Relaxed surfaces of AgTi2 (I4/mmm)

Miller indices refer to the conventional cell with roughly a = 2.9 Å, c = 11.8 Å. A slab's termination, or an adsorbate's site, needn't be the most stable one. Unless it was free, the lattice is the bulk crystal's, which may come from another functional.

A (103) slab (7 Ag and 14 Ti atoms), relaxed in r2SCAN:
21
Lattice="2.936 0 0 -1.468 7.3973 0 0 0 28.9241" pbc="T T F"
Ti 0 3.084 7.411
Ag 1.468 5.647 7.418
Ti 1.468 0.785 7.452
Ti 0 1.38 9.732
Ag 1.468 3.88 9.762
Ti 0 6.41 9.76
Ag 1.468 2.139 12.135
Ti 0 4.647 12.126
Ti 1.468 7.02 12.055
Ti 1.468 5.287 14.412
Ag 1.468 0.406 14.462
Ti 0 2.922 14.512
Ti 1.468 3.562 16.799
Ag 0 6.069 16.789
Ti 0 1.189 16.869
Ti 1.468 1.798 19.164
Ag 0 4.329 19.162
Ti 1.468 6.828 19.192
Ti 1.468 0.026 21.472
Ag 0 2.561 21.506
Ti 1.468 5.125 21.514

A (110) slab (8 Ag and 16 Ti atoms), relaxed in r2SCAN:
24
Lattice="4.1521 0 0 -2.0761 5.9435 0 0 0 29.2324" pbc="T T F"
Ag 0 0 7.445
Ti 2.076 2.016 7.449
Ti 0 3.928 7.449
Ag 2.076 0 9.449
Ti 0 2.039 9.4
Ti 2.076 3.904 9.4
Ag 0 0 11.512
Ti 2.076 2.044 11.497
Ti 0 3.899 11.497
Ag 2.076 0 13.579
Ti 0 2.04 13.575
Ti 2.076 3.904 13.575
Ag 0 0 15.654
Ti 2.076 2.04 15.658
Ti 0 3.904 15.658
Ag 2.076 0 17.72
Ti 0 2.044 17.735
Ti 2.076 3.899 17.735
Ag 0 0 19.783
Ti 2.076 2.039 19.832
Ti 0 3.904 19.832
Ag 2.076 0 21.787
Ti 0 2.016 21.784
Ti 2.076 3.928 21.784

A (107) slab (10 Ag and 20 Ti atoms), relaxed in r2SCAN:
30
Lattice="2.936 0 0 -1.468 11.871 0 0 0 28.8076" pbc="T T F"
Ti 0 3.936 7.524
Ag 0 11.085 7.807
Ti 1.468 6.044 8.285
Ti 0 1.471 8.872
Ag 0 8.443 9.13
Ti 1.468 3.629 9.823
Ti 1.468 10.784 10.225
Ag 0 5.947 10.768
Ti 1.468 1.098 11.188
Ti 1.468 8.265 11.657
Ag 0 3.384 12.322
Ti 0 10.444 12.582
Ti 1.468 5.688 13.225
Ag 0 0.859 13.716
Ti 0 7.913 14.005
Ti 1.468 3.153 14.803
Ag 1.468 10.208 15.092
Ti 0 5.379 15.582
Ti 1.468 0.622 16.226
Ag 1.468 7.683 16.486
Ti 0 2.801 17.151
Ti 0 9.969 17.62
Ag 1.468 5.12 18.039
Ti 0 0.282 18.583
Ti 0 7.438 18.985
Ag 1.468 2.624 19.677
Ti 1.468 9.596 19.936
Ti 0 5.023 20.522
Ag 0 11.853 21
Ti 1.468 7.131 21.284

A (213) slab (10 Ag and 20 Ti atoms), relaxed in r2SCAN:
30
Lattice="6.2957 0 0 0.6846 6.5293 0 0 0 25.9544" pbc="T T F"
Ag 6.281 3.895 7.471
Ti 4.305 6.105 7.517
Ti 1.872 1.684 7.612
Ag 5.508 1.37 8.499
Ti 1.923 5.708 8.566
Ti 3.7 3.596 8.674
Ti 3.027 0.996 9.9
Ti 1.256 3.158 9.865
Ag 5.658 5.368 9.89
Ti 0.552 0.621 11.065
Ag 4.936 2.8 11.114
Ti 2.982 4.975 11.059
Ti 2.309 2.408 12.344
Ag 4.271 0.21 12.379
Ti 0.547 4.56 12.404
Ti 6.174 1.983 13.61
Ag 4.213 4.181 13.576
Ti 2.326 6.361 13.55
Ag 3.547 1.591 14.84
Ti 1.636 3.77 14.889
Ti 6.186 5.946 14.895
Ti 0.932 1.233 16.09
Ti 5.456 3.396 16.055
Ag 3.511 5.553 16.064
Ti 4.784 0.796 17.28
Ti 0.95 5.212 17.388
Ag 2.975 3.022 17.456
Ti 0.316 2.707 18.342
Ti 4.863 4.815 18.437
Ag 2.202 0.496 18.484

A (114) slab (9 Ag and 18 Ti atoms), relaxed in r2SCAN:
27
Lattice="4.1521 0 0 2.0761 7.2502 0 0 0 29.3821" pbc="T T F"
Ti 4.152 6.493 7.559
Ag 4.152 3.684 7.937
Ti 4.152 0.763 8.621
Ti 2.076 5.327 9.052
Ag 2.076 2.398 9.439
Ti 4.152 6.858 10.2
Ti 4.152 4.144 10.703
Ag 4.152 1.32 11.347
Ti 2.076 5.66 11.825
Ti 2.076 2.949 12.401
Ag 2.076 0.121 13.057
Ti 4.152 4.483 13.471
Ti 4.152 1.781 14.195
Ag 2.076 6.178 14.691
Ti 2.076 3.324 15.187
Ti 2.076 0.623 15.911
Ag 4.152 4.985 16.326
Ti 4.152 2.157 16.981
Ti 2.076 6.696 17.557
Ag 2.076 3.786 18.036
Ti 2.076 0.961 18.679
Ti 4.152 5.497 19.182
Ag 4.152 2.708 19.943
Ti 2.076 7.028 20.33
Ti 2.076 4.343 20.761
Ag 2.076 1.422 21.446
Ti 4.152 5.863 21.823

A (323) slab (28 Ag and 56 Ti atoms), relaxed in r2SCAN:
84
Lattice="8.609 0 0 2.199 14.922 0 0 0 25.8905" pbc="T T F"
Ag 5.187 12.193 7.498
Ti 2.296 12.213 7.627
Ti 8.119 12.174 7.567
Ag 7.057 1.963 8.233
Ti 1.417 2.045 8.311
Ag 8.21 9.406 8.294
Ti 2.507 9.526 8.259
Ti 5.373 9.503 8.299
Ti 4.156 2.02 8.422
Ti 9.39 14.088 8.901
Ag 3.773 14.246 8.856
Ag 2.56 6.705 9.032
Ti 5.467 6.753 9.019
Ti 6.631 14.135 9.005
Ti 8.275 6.62 9.082
Ag 5.665 4.045 9.598
Ti 2.644 3.902 9.719
Ti 8.51 3.892 9.799
Ti 3.786 11.345 9.784
Ag 6.706 11.359 9.847
Ti 9.609 11.398 9.806
Ti 5.687 1.136 10.529
Ag 8.593 1.107 10.544
Ti 4.008 8.661 10.497
Ti 2.887 1.178 10.588
Ti 6.799 8.542 10.58
Ag 9.709 8.611 10.585
Ag 4.105 5.855 11.323
Ti 7.002 5.861 11.343
Ti 2.321 13.297 11.301
Ti 8.141 13.403 11.312
Ti 1.177 5.801 11.373
Ag 5.219 13.32 11.356
Ti 1.397 3.145 12.129
Ti 4.2 3.098 12.08
Ag 7.107 3.099 12.145
Ti 5.28 10.505 12.202
Ti 2.509 10.617 12.159
Ag 8.193 10.555 12.193
Ti 7.219 0.343 12.95
Ti 4.432 0.432 12.929
Ag 2.617 7.838 12.925
Ti 5.493 7.831 12.941
Ag 1.487 0.336 12.965
Ti 8.28 7.742 12.962
Ag 5.605 5.074 13.745
Ti 3.793 12.479 13.732
Ag 6.718 12.54 13.698
Ti 9.631 12.591 13.689
Ti 2.707 5.029 13.761
Ti 8.512 5.076 13.811
Ti 5.71 2.313 14.548
Ti 2.927 2.372 14.518
Ag 9.692 9.776 14.535
Ag 8.607 2.319 14.568
Ti 6.77 9.693 14.578
Ti 3.981 9.799 14.589
Ti 1.216 6.995 15.302
Ag 4.119 7.067 15.346
Ag 5.202 14.485 15.306
Ti 8.113 14.554 15.31
Ti 7.026 7.037 15.361
Ti 2.294 14.434 15.394
Ag 8.205 11.737 16.044
Ti 4.203 4.282 16.092
Ti 5.302 11.698 16.085
Ti 2.516 11.75 16.107
Ti 1.46 4.272 16.172
Ag 7.047 4.129 16.293
Ti 4.437 1.554 16.808
Ti 7.245 1.421 16.871
Ag 1.543 1.469 16.858
Ti 8.28 8.96 16.886
Ag 2.529 8.849 17.034
Ti 5.521 9.007 16.99
Ti 8.556 6.154 17.469
Ti 2.687 6.128 17.579
Ti 3.795 13.57 17.632
Ti 9.539 13.593 17.592
Ag 6.701 13.69 17.596
Ag 5.655 6.211 17.657
Ti 4.006 10.883 18.264
Ti 6.792 10.922 18.323
Ag 9.724 10.902 18.393

A (111) slab (22 Ag and 44 Ti atoms), relaxed in r2SCAN:
66
Lattice="8.3042 0 0 -2.0761 12.067 0 0 0 25.948" pbc="T T F"
Ag -0.011 0.244 7.454
Ti 2.267 1.897 7.907
Ti 6.042 1.957 7.884
Ti 0.051 3.746 8.093
Ti 4.108 3.94 8.189
Ag 6.271 5.784 8.461
Ag 2.037 5.948 8.475
Ti -0.064 7.91 8.828
Ti 4.215 7.813 8.854
Ti 2.101 9.68 9.11
Ti 6.195 9.83 9.167
Ag 0.066 11.556 9.251
Ag 4.074 11.635 9.278
Ti 0.003 1.618 9.724
Ti 4.155 1.702 9.801
Ti 2.037 3.504 10.054
Ti 6.27 3.496 10.06
Ag 0.002 5.503 10.415
Ag 4.154 5.481 10.452
Ti 6.237 7.536 10.744
Ti 2.068 7.517 10.766
Ti 0.009 9.366 11.092
Ti 4.141 9.354 11.08
Ag 2.076 11.35 11.4
Ag 6.226 11.365 11.456
Ti 2.081 1.289 11.758
Ti 6.223 1.296 11.775
Ti 0.002 3.12 12.117
Ti 4.15 3.148 12.15
Ag 2.072 5.146 12.47
Ag 6.233 5.141 12.463
Ti -0.003 7.155 12.804
Ti 4.157 7.156 12.796
Ti 6.232 8.981 13.144
Ti 2.071 8.98 13.152
Ag -0.005 10.995 13.485
Ag 4.156 10.99 13.478
Ti -0.002 0.949 13.831
Ti 4.154 0.921 13.798
Ti 2.081 2.773 14.173
Ti 6.223 2.78 14.19
Ag 0.002 4.771 14.492
Ag 4.152 4.786 14.548
Ti 2.088 6.782 14.869
Ti 6.219 6.77 14.856
Ti -0.009 8.6 15.204
Ti 4.16 8.619 15.182
Ag 6.227 10.633 15.533
Ag 2.075 10.655 15.497
Ti 2.034 0.573 15.889
Ti 6.267 0.566 15.894
Ti 4.149 2.367 16.147
Ti -0.003 2.451 16.224
Ag 2.154 4.501 16.671
Ag 6.163 4.58 16.697
Ti 0.033 6.306 16.781
Ti 4.127 6.456 16.838
Ti 6.293 8.226 17.12
Ti 2.013 8.323 17.094
Ag 4.191 10.188 17.473
Ag -0.043 10.352 17.487
Ti 4.196 0.129 17.759
Ti -0.051 0.323 17.855
Ti 6.037 2.172 18.041
Ti 2.262 2.112 18.064
Ag 0.011 3.825 18.494

A (100) slab (10 Ag and 20 Ti atoms), relaxed in r2SCAN:
30
Lattice="2.936 0 0 0 11.887 0 0 0 27.9119" pbc="T T F"
Ag 0 0 7.33
Ti 0 3.711 7.474
Ti 0 8.176 7.474
Ag 1.468 5.944 8.577
Ti 1.468 1.941 8.849
Ti 1.468 9.947 8.849
Ti 0 3.91 10.239
Ti 0 7.977 10.239
Ag 0 0 10.407
Ag 1.468 5.944 11.702
Ti 1.468 2.077 11.765
Ti 1.468 9.81 11.765
Ti 0 3.922 13.22
Ti 0 7.965 13.22
Ag 0 0 13.26
Ti 1.468 2.021 14.692
Ag 1.468 5.944 14.652
Ti 1.468 9.866 14.692
Ti 0 3.867 16.147
Ti 0 8.02 16.147
Ag 0 0 16.21
Ag 1.468 5.944 17.505
Ti 1.468 2.033 17.673
Ti 1.468 9.854 17.673
Ti 0 4.003 19.063
Ti 0 7.884 19.063
Ag 0 0 19.335
Ti 1.468 2.233 20.438
Ti 1.468 9.655 20.438
Ag 1.468 5.944 20.582

A (305) slab (12 Ag and 24 Ti atoms), relaxed in r2SCAN:
36
Lattice="2.936 0 0 -1.468 19.2822 0 0 0 25.3031" pbc="T T F"
Ti 0.002 3.518 7.475
Ti 1.47 1.302 7.935
Ag 0.002 12.417 7.888
Ti 1.469 9.843 8.434
Ag 1.469 18.078 8.498
Ti 0.001 7.557 8.904
Ti 0.001 15.54 9.12
Ag 1.469 5.084 9.352
Ti 0 2.475 9.982
Ti 1.47 13.456 10.013
Ti 1.469 0.159 10.57
Ag 0.001 11.02 10.591
Ti 1.468 8.593 11.03
Ag 1.468 16.928 11.163
Ti 0.001 6.297 11.579
Ag 1.468 3.852 12.066
Ti 0 14.662 12.051
Ti 0 1.336 12.62
Ti 1.468 12.358 12.683
Ag 0 9.842 13.237
Ti 0 18.314 13.252
Ti 1.467 7.397 13.724
Ag 1.468 16.048 14.14
Ti 0 5.101 14.273
Ag 1.467 2.674 14.712
Ti -0.001 13.535 14.733
Ti -0.002 0.238 15.29
Ti 1.468 11.219 15.321
Ag -0.001 8.61 15.951
Ti -0.001 17.437 16.183
Ti 1.467 6.137 16.399
Ag 1.467 14.899 16.805
Ti -0.001 3.852 16.869
Ag 1.466 1.277 17.415
Ti -0.002 12.392 17.368
Ti 1.466 10.176 17.828

A (104) slab (20 Ag and 40 Ti atoms), relaxed in r2SCAN:
60
Lattice="2.936 0 0 0 33.4199 0 0 0 25.1429" pbc="T T F"
Ag 0 0.045 7.383
Ti 1.468 2.545 7.807
Ti 1.468 19.269 7.82
Ti 0 4.83 8.096
Ti 0 21.5 8.085
Ag 1.468 7.344 8.504
Ag 1.468 24.007 8.507
Ti 0 9.82 8.852
Ti 0 26.483 8.868
Ti 1.468 12.101 9.081
Ti 1.468 28.764 9.073
Ag 0 14.656 9.405
Ag 0 31.31 9.353
Ti 1.468 0.433 9.766
Ti 1.468 17.136 9.759
Ti 0 2.789 10.114
Ti 0 19.471 10.114
Ag 1.468 5.265 10.548
Ag 1.468 21.947 10.538
Ti 0 7.766 10.943
Ti 0 24.467 10.956
Ti 1.468 10.111 11.189
Ti 1.468 26.816 11.202
Ag 0 12.576 11.5
Ag 0 29.299 11.487
Ti 1.468 15.061 11.847
Ti 1.468 31.782 11.834
Ti 0 0.71 12.14
Ti 0 17.404 12.12
Ag 1.468 3.203 12.569
Ag 1.468 19.9 12.574
Ti 0 5.698 13.023
Ti 0 22.392 13.003
Ti 1.468 8.042 13.296
Ti 1.468 24.74 13.309
Ag 0 10.527 13.643
Ag 0 27.224 13.656
Ti 1.468 29.706 13.941
Ti 1.468 12.992 13.954
Ti 0 15.337 14.2
Ti 0 32.056 14.187
Ag 1.468 1.156 14.605
Ag 1.468 17.838 14.595
Ti 0 3.631 15.029
Ti 0 20.314 15.029
Ti 1.468 5.966 15.384
Ti 1.468 22.67 15.377
Ag 0 8.446 15.738
Ag 0 25.213 15.79
Ti 1.468 11.001 16.062
Ti 1.468 27.759 16.07
Ti 0 13.283 16.291
Ti 0 30.04 16.275
Ag 1.468 15.758 16.639
Ag 1.468 32.515 16.636
Ti 0 18.273 17.047
Ti 0 1.603 17.058
Ti 1.468 3.834 17.323
Ti 1.468 20.558 17.336
Ag 0 23.058 17.76

A (323) slab (14 Ag and 28 Ti atoms), relaxed in r2SCAN:
42
Lattice="7.5416 0 0 -1.2551 8.5171 0 0 0 25.0929" pbc="T T F"
Ag 2.282 3.33 7.487
Ti 1.816 6.233 7.548
Ti 2.66 0.474 7.619
Ti 5.33 1.094 8.244
Ag 4.541 6.744 8.229
Ti 4.939 3.893 8.281
Ag 0.461 1.632 8.867
Ti -0.206 7.213 8.922
Ti 0.118 4.477 8.984
Ti 3.315 2.066 9.774
Ag 2.864 4.961 9.803
Ti 2.43 7.834 9.784
Ti 5.926 2.726 10.518
Ti 5.618 5.504 10.544
Ag 5.169 8.38 10.534
Ti 1.607 0.326 11.33
Ag 1.143 3.197 11.349
Ti 0.684 6.076 11.329
Ti 4.215 0.926 12.156
Ti 3.896 3.695 12.169
Ag 3.444 6.572 12.183
Ag 6.955 1.44 12.91
Ti 6.503 4.317 12.924
Ti 6.184 7.086 12.937
Ag 1.714 4.815 13.743
Ti 2.174 1.936 13.764
Ti 1.25 7.685 13.763
Ti 4.782 2.507 14.549
Ti 4.473 5.285 14.575
Ag 3.975 8.149 14.559
Ti 0.427 0.178 15.309
Ag -0.007 3.051 15.29
Ti -0.458 5.945 15.319
Ti 2.739 3.534 16.109
Ti 3.063 0.799 16.17
Ag 2.396 6.38 16.226
Ti 5.46 4.119 16.812
Ti 5.069 6.917 16.849
Ag 5.858 1.268 16.864
Ti 1.042 1.779 17.545
Ti 0.198 7.538 17.474
Ag 0.575 4.682 17.606
